Relaxed structures: Ba2ScAgO4

In Ba2ScAgO4, every Sc atom was replaced by Al, Ga or Y. Each began in the structure of Ba2ScAgO4, and the atoms and the lattice relaxed within its symmetry.

Ba2ScAgO4 (P4/mmm), relaxed in PBEsol (VASP):
{"group": "P4/mmm", "cell": {"a": 4.098, "c": 8.327}, "sites": [["Ag", "1a", 0, 0, 0], ["Ba", "2h", 0.5, 0.5, 0.2795], ["O", "2e", 0, 0.5, 0.5], ["O", "2g", 0, 0, 0.2394], ["Sc", "1b", 0, 0, 0.5]]}

Ba2AlAgO4 (P4/mmm), unstable to distortion according to a learned potential, relaxed in PBEsol (VASP):
{"group": "P4/mmm", "cell": {"a": 3.886, "c": 8.141}, "sites": [["Ag", "1a", 0, 0, 0], ["Al", "1b", 0, 0, 0.5], ["Ba", "2h", 0.5, 0.5, 0.2746], ["O", "2e", 0, 0.5, 0.5], ["O", "2g", 0, 0, 0.2475]]}

Ba2AlAgO4 (P4/mmm), unstable to distortion according to a learned potential, relaxed in r2SCAN (VASP):
{"group": "P4/mmm", "cell": {"a": 3.909, "c": 8.192}, "sites": [["Ag", "1a", 0, 0, 0], ["Al", "1b", 0, 0, 0.5], ["Ba", "2h", 0.5, 0.5, 0.2749], ["O", "2e", 0, 0.5, 0.5], ["O", "2g", 0, 0, 0.2484]]}

Ba2GaAgO4 (P4/mmm), unstable to distortion according to a learned potential, relaxed in PBEsol (VASP):
{"group": "P4/mmm", "cell": {"a": 3.933, "c": 8.347}, "sites": [["Ag", "1a", 0, 0, 0], ["Ba", "2h", 0.5, 0.5, 0.2766], ["Ga", "1b", 0, 0, 0.5], ["O", "2e", 0, 0.5, 0.5], ["O", "2g", 0, 0, 0.2411]]}

Ba2GaAgO4 (P4/mmm), unstable to distortion according to a learned potential, relaxed in r2SCAN (VASP):
{"group": "P4/mmm", "cell": {"a": 3.957, "c": 8.406}, "sites": [["Ag", "1a", 0, 0, 0], ["Ba", "2h", 0.5, 0.5, 0.2768], ["Ga", "1b", 0, 0, 0.5], ["O", "2e", 0, 0.5, 0.5], ["O", "2g", 0, 0, 0.2417]]}

Ba2YAgO4 (P4/mmm), unstable to distortion according to a learned potential, relaxed in PBEsol (VASP):
{"group": "P4/mmm", "cell": {"a": 4.305, "c": 8.497}, "sites": [["Ag", "1a", 0, 0, 0], ["Ba", "2h", 0.5, 0.5, 0.2827], ["O", "2e", 0, 0.5, 0.5], ["O", "2g", 0, 0, 0.2335], ["Y", "1b", 0, 0, 0.5]]}

Ba2YAgO4 (P4/mmm), unstable to distortion according to a learned potential, relaxed in r2SCAN (VASP):
{"group": "P4/mmm", "cell": {"a": 4.332, "c": 8.588}, "sites": [["Ag", "1a", 0, 0, 0], ["Ba", "2h", 0.5, 0.5, 0.2822], ["O", "2e", 0, 0.5, 0.5], ["O", "2g", 0, 0, 0.2332], ["Y", "1b", 0, 0, 0.5]]}

Ba2GaAgO4 (P4/mmm), held on the lattice of Ba2ScAgO4, relaxed in HSE06 (VASP):
{"group": "P4/mmm", "cell": {"a": 4.122, "c": 8.433}, "sites": [["Ag", "1a", 0, 0, 0], ["Ba", "2h", 0.5, 0.5, 0.286], ["Ga", "1b", 0, 0, 0.5], ["O", "2e", 0, 0.5, 0.5], ["O", "2g", 0, 0, 0.245]]}

Ba2GaAgO4 (P4/mmm), held on the lattice of Ba2ScAgO4, relaxed in PBEsol (VASP):
{"group": "P4/mmm", "cell": {"a": 4.098, "c": 8.327}, "sites": [["Ag", "1a", 0, 0, 0], ["Ba", "2h", 0.5, 0.5, 0.2826], ["Ga", "1b", 0, 0, 0.5], ["O", "2e", 0, 0.5, 0.5], ["O", "2g", 0, 0, 0.2445]]}

Ba2GaAgO4 (P4/mmm), held on the lattice of Ba2ScAgO4, relaxed in r2SCAN (VASP):
{"group": "P4/mmm", "cell": {"a": 4.128, "c": 8.416}, "sites": [["Ag", "1a", 0, 0, 0], ["Ba", "2h", 0.5, 0.5, 0.2832], ["Ga", "1b", 0, 0, 0.5], ["O", "2e", 0, 0.5, 0.5], ["O", "2g", 0, 0, 0.2453]]}
